Relaxed structures: I4/mmm BaO2(001) on P-43m Cu3TaSe4(100)

4 cells of BaO2(001) on 2 of Cu3TaSe4(100), with [010] along [011]; the film is strained by +4.8% and +4.8% in the plane and −1.9% along its normal. The learned potential PET-MAD placed the film on the substrate, for up to three pairs of terminations. DFT then relaxed up to 6 Å on each side of the interface, with the rest of the substrate held and the rest of the film rigid, and the same atoms of each slab alone.

The interface (24 Ba, 24 Cu, 48 O, 32 Se and 8 Ta atoms), relaxed in r2SCAN+rVV10:
136
Lattice="5.6194 5.6194 0 -5.6194 5.6194 0 0 0 56" pbc="T T F"
Cu 2.8 2.812 7.217
Se 1.371 1.375 8.346
Se -1.388 4.231 8.309
Se 4.24 4.24 8.344
Se 1.387 7.006 8.305
Ta 2.807 8.429 9.642
Cu -0.005 2.867 9.743
Cu -2.756 5.614 9.739
Cu 2.743 5.622 9.74
Cu 0 8.363 9.74
Ta 2.806 2.809 9.792
Se 4.202 7.028 11.102
Se 1.407 9.823 11.105
Se 1.39 4.224 11.181
Se -1.399 7.009 11.178
Cu -2.81 2.81 12.54
Cu 2.81 2.81 12.54
Se 1.397 1.397 13.937
Se -1.397 4.222 13.937
Se 4.222 4.222 13.937
Se 1.397 7.017 13.937
Ta -2.81 2.81 15.349
Cu 0 2.81 15.349
Ta 2.81 2.81 15.349
Cu -2.81 5.619 15.349
Cu 2.81 5.619 15.349
Cu 0 8.429 15.349
Se -1.397 1.397 16.762
Se -4.222 4.222 16.762
Se 1.397 4.222 16.762
Se -1.397 7.017 16.762
Cu -2.81 2.81 18.159
Cu 2.81 2.81 18.159
Se 1.397 1.397 19.556
Se -1.397 4.222 19.556
Se 4.222 4.222 19.556
Se 1.397 7.017 19.556
Ta -2.81 2.81 20.969
Cu 0 2.81 20.969
Ta 2.81 2.81 20.969
Cu -2.81 5.619 20.969
Cu 2.81 5.619 20.969
Cu 0 8.429 20.969
Se -1.397 1.397 22.381
Se -4.222 4.222 22.381
Se 1.397 4.222 22.381
Se -1.397 7.017 22.381
Cu 2.84 2.843 23.799
Cu 2.799 8.415 23.75
Se -1.386 4.223 25.092
Se 1.409 7.001 25.149
Se 1.435 1.442 25.181
Se -1.373 9.859 25.215
Ta -2.788 2.816 26.522
Cu 0.036 2.901 26.536
Cu -2.73 5.643 26.515
Cu 2.811 5.641 26.595
Cu 0.03 8.402 26.569
Ta -2.782 8.445 26.65
Se -4.162 4.273 27.935
Se -1.324 1.468 27.973
Se 1.413 4.261 27.988
Se -1.347 6.998 27.96
Cu -2.244 3.35 29.086
O 0.776 1.09 30.728
O 3.774 3.864 30.711
O -1.808 4.278 30.675
O 1.089 6.997 30.716
Ba 0.97 3.731 31.387
Ba 3.652 6.495 31.417
Ba -1.649 6.89 31.381
Ba 0.998 9.676 31.43
O -1.784 3.542 31.973
O 0.972 6.531 32.125
O -4.381 6.725 32.143
O 3.892 3.895 32.191
O 1 3.889 33.989
O -1.758 6.639 33.989
O 3.868 6.714 33.991
O 1.066 9.495 33.993
Ba 1.033 1.08 34.723
Ba -1.778 3.884 34.713
Ba 1.025 6.694 34.716
Ba 3.83 3.881 34.751
O 1.027 3.881 35.466
O -1.783 6.691 35.466
O 3.836 6.691 35.466
O 1.027 9.501 35.466
O 1.029 1.071 37.319
O -1.781 3.881 37.319
O 3.838 3.881 37.319
O 1.029 6.691 37.319
Ba 1.029 3.884 38.062
Ba -1.781 6.694 38.062
Ba 3.838 6.694 38.062
Ba 1.029 9.503 38.062
O 1.027 1.071 38.807
O -1.783 3.881 38.807
O 3.836 3.881 38.807
O 1.027 6.691 38.807
O 1.029 3.881 40.659
O -1.781 6.691 40.659
O 3.838 6.691 40.659
O 1.029 9.5 40.659
Ba 1.029 1.074 41.403
Ba -1.781 3.884 41.403
Ba 3.838 3.884 41.403
Ba 1.029 6.694 41.403
O 1.027 3.881 42.147
O -1.783 6.691 42.147
O 3.836 6.691 42.147
O 1.027 9.501 42.147
O 1.029 1.071 43.999
O -1.781 3.881 43.999
O 3.838 3.881 43.999
O 1.029 6.691 43.999
Ba 1.015 3.878 44.74
Ba -1.795 6.687 44.74
Ba 3.824 6.687 44.74
Ba 1.015 9.497 44.74
O 1.015 1.07 45.476
O -1.795 3.88 45.476
O 3.824 3.88 45.476
O 1.015 6.689 45.476
O 1.022 3.878 47.307
O -1.788 6.688 47.307
O 3.832 6.688 47.307
O 1.022 9.498 47.307
Ba 1.016 1.058 48.047
Ba -1.794 3.867 48.047
Ba 3.826 3.867 48.047
Ba 1.016 6.677 48.047
O 1.013 3.867 48.803
O -1.797 6.677 48.803
O 3.823 6.677 48.803
O 1.013 9.486 48.803

The strained slab of I4/mmm BaO2(001) alone (24 Ba and 48 O atoms), relaxed in r2SCAN+rVV10:
72
Lattice="5.6194 5.6194 0 -5.6194 5.6194 0 0 0 32" pbc="T T F"
O 1.04 1.053 6.92
O -1.729 3.91 6.92
O 3.845 3.88 6.918
O 1.075 6.733 6.918
Ba 1.057 3.889 7.696
Ba -1.748 6.699 7.696
Ba 3.856 6.705 7.694
Ba 1.05 9.523 7.693
O 1.071 1.114 8.408
O -1.765 3.9 8.409
O 3.882 3.923 8.407
O 1.043 6.691 8.407
O 1.054 3.905 10.259
O -1.758 6.721 10.259
O 3.861 6.718 10.258
O 1.05 9.523 10.258
Ba 1.06 1.089 10.991
Ba -1.749 3.897 10.991
Ba 3.868 3.899 10.991
Ba 1.059 6.71 10.99
O 1.061 3.903 11.734
O -1.748 6.713 11.734
O 3.871 6.713 11.734
O 1.062 9.522 11.734
O 1.064 1.093 13.586
O -1.746 3.903 13.586
O 3.873 3.903 13.586
O 1.064 6.713 13.586
Ba 1.064 3.906 14.33
Ba -1.746 6.716 14.33
Ba 3.873 6.715 14.33
Ba 1.063 9.525 14.33
O 1.062 1.093 15.074
O -1.748 3.903 15.074
O 3.871 3.903 15.074
O 1.062 6.713 15.074
O 1.064 3.903 16.926
O -1.746 6.713 16.926
O 3.873 6.713 16.926
O 1.064 9.522 16.926
Ba 1.063 1.096 17.67
Ba -1.746 3.906 17.67
Ba 3.873 3.906 17.67
Ba 1.063 6.716 17.67
O 1.061 3.903 18.414
O -1.748 6.713 18.414
O 3.871 6.713 18.414
O 1.062 9.522 18.414
O 1.064 1.093 20.266
O -1.746 3.903 20.266
O 3.873 3.903 20.266
O 1.064 6.713 20.266
Ba 1.049 3.9 21.007
Ba -1.76 6.709 21.007
Ba 3.859 6.709 21.007
Ba 1.049 9.519 21.007
O 1.05 1.092 21.743
O -1.76 3.902 21.743
O 3.859 3.902 21.743
O 1.05 6.711 21.743
O 1.057 3.9 23.575
O -1.753 6.71 23.575
O 3.866 6.71 23.575
O 1.057 9.52 23.575
Ba 1.051 1.079 24.315
Ba -1.759 3.889 24.315
Ba 3.86 3.889 24.315
Ba 1.051 6.699 24.315
O 1.048 3.889 25.07
O -1.762 6.699 25.07
O 3.857 6.699 25.07
O 1.048 9.508 25.07
